Relaxed structures: Cmcm SrSn(010) on C2/c SrGeO3(11-1)

7 cells of SrSn(010) on 2 of SrGeO3(11-1), with [201] along [112]; the film is strained by +3.9% and −1.6% in the plane and −0.2% along its normal. The learned potential PET-MAD placed the film on the substrate, for up to three pairs of terminations. DFT then relaxed up to 6 Å on each side of the interface, with the rest of the substrate held and the rest of the film rigid, and the same atoms of each slab alone.

The interface (48 Ge, 144 O, 28 Sn and 76 Sr atoms), relaxed in r2SCAN+rVV10:
296
Lattice="-0.072 11.3106 0 -14.4364 0 0 0 0 48" pbc="T T F"
O -11.567 4.908 6.603
O -4.349 4.908 6.603
Ge -11.066 6.245 7.505
Ge -3.848 6.245 7.505
O -11.311 7.944 7.577
O -4.093 7.944 7.577
O -9.257 6.267 7.75
O -2.039 6.267 7.75
Sr -12.667 3.466 8.195
Sr -5.449 3.466 8.195
Sr -9.023 8.775 8.242
Sr -1.805 8.775 8.242
O -13.949 9.882 8.383
O -6.731 9.882 8.383
O -7.538 4.215 8.807
O -0.319 4.215 8.807
Ge -8.294 5.708 9.124
Ge -1.076 5.708 9.124
O -11.847 5.783 9.136
O -4.629 5.783 9.136
O -13.638 1.536 9.335
O -6.42 1.536 9.335
Ge -14.146 11.194 9.441
Ge -6.927 11.194 9.441
O -8.739 11.287 9.648
O -1.521 11.287 9.648
O -7.645 7.201 9.706
O -0.426 7.201 9.706
Sr -12.601 8.195 9.843
Sr -5.383 8.195 9.843
Sr -8.897 2.571 10.15
Sr -1.678 2.571 10.15
O -10.337 9.139 10.391
O -3.119 9.139 10.391
O -11.393 3.413 10.472
O -4.174 3.413 10.472
O -9.332 5.192 10.509
O -2.114 5.192 10.509
Ge -11.121 5.123 10.616
Ge -3.902 5.123 10.616
Ge -9.707 10.613 11.016
Ge -2.489 10.613 11.016
O -13.383 10.696 11.007
O -6.165 10.696 11.007
O -10.36 0.721 11.632
O -3.142 0.721 11.632
O -11.469 6.285 11.811
O -4.251 6.285 11.811
Sr -12.515 1.748 11.963
Sr -5.297 1.748 11.963
Sr -8.978 7.373 12.048
Sr -1.76 7.373 12.048
O -7.813 2.699 12.242
O -0.595 2.699 12.242
O -8.653 10.082 12.365
O -1.435 10.082 12.365
O -13.713 8.382 12.55
O -6.495 8.382 12.55
Ge -14.072 10.048 12.541
Ge -6.853 10.048 12.541
Ge -7.515 3.972 13.356
Ge -0.296 3.972 13.356
O -7.876 5.648 13.369
O -0.657 5.648 13.369
O -12.938 3.942 13.533
O -5.719 3.942 13.533
O -13.763 11.299 13.686
O -6.544 11.299 13.686
Sr -8.998 0.942 13.944
Sr -1.78 0.942 13.944
Sr -12.609 6.62 13.889
Sr -5.391 6.62 13.889
O -10.111 7.639 14.194
O -2.893 7.639 14.194
O -11.179 1.981 14.335
O -3.961 1.981 14.335
Ge -11.891 3.43 14.91
O -8.261 3.382 14.887
Ge -4.673 3.43 14.91
O -1.043 3.382 14.887
Ge -10.476 8.881 15.316
Ge -3.258 8.881 15.316
O -10.158 10.564 15.341
O -2.939 10.564 15.341
O -11.249 4.915 15.502
O -4.031 4.915 15.502
O -12.272 8.802 15.473
O -5.053 8.802 15.473
Sr -12.57 0.177 15.867
Sr -5.352 0.177 15.867
Sr -8.997 5.832 15.867
Sr -1.779 5.832 15.867
O -13.963 6.75 16.233
O -6.745 6.75 16.233
O -12.941 2.862 16.261
O -5.723 2.862 16.261
O -7.837 1.1 16.393
O -0.619 1.1 16.393
Ge -7.518 2.783 16.418
Ge -0.3 2.783 16.418
Ge -13.322 8.234 16.824
Ge -6.104 8.234 16.824
O -9.733 8.282 16.847
O -2.515 8.282 16.847
O -14.033 9.684 17.399
O -6.815 9.684 17.399
O -7.883 4.026 17.54
O -0.665 4.026 17.54
Sr -12.604 5.045 17.845
Sr -5.386 5.045 17.845
Sr -8.996 10.722 17.79
Sr -1.778 10.722 17.79
O -11.45 0.365 18.048
O -4.232 0.365 18.048
O -12.275 7.722 18.201
O -5.057 7.722 18.201
O -10.119 6.017 18.366
O -2.9 6.017 18.366
Ge -10.48 7.692 18.378
Ge -3.261 7.692 18.378
Ge -11.134 1.639 19.162
Ge -3.916 1.639 19.162
O -11.495 3.315 19.175
O -4.277 3.315 19.175
O -9.339 1.609 19.339
O -2.12 1.609 19.339
O -10.164 8.966 19.492
O -2.946 8.966 19.492
Sr -9.01 4.287 19.695
Sr -1.792 4.287 19.695
Sr -12.689 9.92 19.75
Sr -5.471 9.92 19.75
O -13.73 5.306 20
O -6.512 5.306 20
O -7.653 10.958 20.141
O -0.434 10.958 20.141
O -11.881 1.05 20.693
O -4.663 1.05 20.693
Ge -8.292 1.098 20.716
Ge -1.074 1.098 20.716
Ge -14.096 6.548 21.122
Ge -6.878 6.548 21.122
O -13.777 8.232 21.147
O -6.559 8.232 21.147
O -7.651 2.582 21.308
O -0.432 2.582 21.308
O -8.673 6.47 21.279
O -1.455 6.47 21.279
Sr -12.617 3.499 21.673
Sr -5.398 3.499 21.673
Sr -9.043 9.155 21.673
Sr -1.825 9.155 21.673
O -10.364 4.417 22.039
O -3.146 4.417 22.039
O -9.342 0.529 22.067
O -2.124 0.529 22.067
Ge -11.137 0.45 22.224
Ge -3.919 0.45 22.224
O -11.528 10.078 22.199
O -4.31 10.078 22.199
Ge -9.723 5.901 22.63
Ge -2.505 5.901 22.63
O -13.352 5.949 22.653
O -6.134 5.949 22.653
O -10.434 7.351 23.205
O -3.216 7.351 23.205
O -11.503 1.693 23.346
O -4.285 1.693 23.346
Sr -12.616 8.389 23.596
Sr -5.398 8.389 23.596
Sr -9.005 2.712 23.651
Sr -1.787 2.712 23.651
O -7.923 9.343 23.854
O -0.705 9.343 23.854
O -8.676 5.389 24.007
O -1.458 5.389 24.007
O -13.738 3.684 24.172
O -6.52 3.684 24.172
Ge -14.099 5.359 24.184
Ge -6.881 5.359 24.184
O -7.865 0.988 24.995
O -0.643 0.955 24.964
Ge -7.593 10.618 24.959
Ge -0.366 10.59 25.005
O -5.81 10.52 25.071
O -13.004 10.556 25.216
O -13.773 6.625 25.307
O -6.567 6.616 25.322
Sr -12.649 1.936 25.489
Sr -5.366 2.017 25.483
Sr -9.091 7.621 25.521
Sr -1.855 7.562 25.561
O -10.159 2.934 25.741
O -2.897 3.029 25.75
O -4.043 8.588 25.946
O -11.26 8.589 25.995
Ge -4.748 10.071 26.442
O -8.302 10.072 26.532
Ge -11.943 10.048 26.587
O -1.07 10.059 26.598
O -4.069 0.289 26.899
Ge -10.505 4.163 26.874
Ge -3.193 4.172 26.999
O -10.155 5.853 26.957
O -2.951 5.899 27.046
O -12.274 4.086 27.097
O -5 4.14 27.085
O -11.237 0.217 27.226
Sr -8.935 1.199 27.374
Sr -1.827 1.2 27.413
Sr -12.711 6.732 27.446
Sr -5.364 6.812 27.375
O -13.922 2.009 27.927
O -6.742 2.215 27.914
O -5.74 9.551 27.87
O -0.657 7.702 27.979
O -7.839 7.811 27.976
O -12.968 9.479 27.964
Ge -0.336 9.38 28.105
Ge -7.542 9.5 28.07
O -9.675 3.479 28.338
O -2.415 3.481 28.425
Ge -13.31 3.533 28.495
Ge -5.876 3.587 28.552
O -14.036 5.023 28.88
Sr -8.686 5.883 29.01
Sr -5.322 0.513 29.187
O -6.453 5.119 29.153
O -7.877 10.776 29.189
Sr -1.742 5.925 29.302
Sr -12.686 0.393 29.413
O -3.068 0.903 29.502
O -0.605 10.412 29.452
O -12.192 2.94 29.779
O -4.886 2.909 29.836
Ge -10.426 3.291 29.963
Ge -2.938 2.758 30.195
O -10.039 1.687 30.514
O -10.162 4.85 30.656
O -3.064 4.686 30.807
Sr -2.372 10.826 31.209
Sr -8.249 0.255 31.52
Sr -5.241 4.951 31.625
Sr -9.747 6.503 32.436
Sr -13.635 8.513 32.423
Sr -1.398 3.888 32.472
Sr -11.468 2.069 32.638
Sn -6.543 8.337 32.691
Sn -2.205 7.317 32.945
Sn -4.414 1.934 33.049
Sn -14.388 0.589 33.123
Sn -10.721 9.947 33.06
Sn -8.314 3.431 33.19
Sn -12.729 5.262 33.207
Sn -4.479 7.591 34.683
Sn -8.488 9.123 34.76
Sn -2.229 1.317 34.875
Sn -10.501 4.378 35.013
Sn -0.366 6.22 34.996
Sn -6.311 2.71 35.106
Sn -12.6 10.903 35.051
Sr -5.434 10.783 35.241
Sr -7.383 5.945 35.48
Sr -1.364 9.443 35.539
Sr -9.357 1.073 35.593
Sr -13.655 2.899 35.636
Sr -3.405 4.487 35.583
Sr -11.598 7.636 35.632
Sr -2.267 1.194 38.324
Sr -6.402 2.81 38.324
Sr -10.537 4.426 38.324
Sr -0.235 6.041 38.324
Sr -4.37 7.657 38.324
Sr -8.505 9.273 38.324
Sr -12.64 10.889 38.324
Sn -9.487 1.194 39.034
Sn -13.622 2.81 39.034
Sn -3.321 4.426 39.034
Sn -7.456 6.041 39.034
Sn -11.591 7.657 39.034
Sn -1.289 9.273 39.034
Sn -5.424 10.889 39.034
Sn -7.417 0.389 41.006
Sn -11.552 2.005 41.006
Sn -1.25 3.62 41.006
Sn -5.385 5.236 41.006
Sn -9.52 6.852 41.006
Sn -13.655 8.468 41.006
Sn -3.354 10.084 41.006
Sr -0.194 0.39 41.487
Sr -4.329 2.005 41.487
Sr -8.464 3.621 41.487
Sr -12.599 5.237 41.487
Sr -2.297 6.853 41.487
Sr -6.432 8.469 41.487
Sr -10.567 10.084 41.487

The strained slab of Cmcm SrSn(010) alone (28 Sn and 28 Sr atoms), relaxed in r2SCAN+rVV10:
56
Lattice="-0.072 11.3106 0 -14.4364 0 0 0 0 22.4" pbc="T T F"
Sr -7.29 0.403 6.689
Sr -11.425 2.019 6.689
Sr -1.123 3.634 6.689
Sr -5.258 5.25 6.689
Sr -9.393 6.866 6.689
Sr -13.528 8.482 6.689
Sr -3.227 10.098 6.689
Sn -0.072 0.403 7.185
Sn -4.207 2.019 7.185
Sn -8.342 3.634 7.185
Sn -12.477 5.25 7.185
Sn -2.176 6.866 7.185
Sn -6.311 8.482 7.185
Sn -10.446 10.098 7.185
Sn -2.141 1.208 9.133
Sn -6.276 2.824 9.133
Sn -10.411 4.439 9.133
Sn -0.109 6.055 9.133
Sn -4.244 7.671 9.133
Sn -8.379 9.287 9.133
Sn -12.514 10.902 9.133
Sr -9.358 1.209 9.839
Sr -13.493 2.825 9.839
Sr -3.192 4.44 9.839
Sr -7.327 6.056 9.839
Sr -11.462 7.672 9.839
Sr -1.16 9.288 9.839
Sr -5.295 10.903 9.839
Sr -2.138 1.207 12.548
Sr -6.273 2.823 12.548
Sr -10.408 4.439 12.548
Sr -0.106 6.054 12.548
Sr -4.241 7.67 12.548
Sr -8.376 9.286 12.548
Sr -12.511 10.902 12.548
Sn -9.358 1.207 13.259
Sn -13.493 2.823 13.259
Sn -3.191 4.438 13.259
Sn -7.326 6.054 13.259
Sn -11.461 7.67 13.259
Sn -1.16 9.286 13.259
Sn -5.295 10.902 13.259
Sn -7.288 0.402 15.23
Sn -11.423 2.018 15.23
Sn -1.121 3.633 15.23
Sn -5.256 5.249 15.23
Sn -9.391 6.865 15.23
Sn -13.526 8.481 15.23
Sn -3.225 10.097 15.23
Sr -0.065 0.403 15.711
Sr -4.199 2.018 15.711
Sr -8.335 3.634 15.711
Sr -12.47 5.25 15.711
Sr -2.168 6.866 15.711
Sr -6.303 8.482 15.711
Sr -10.438 10.097 15.711
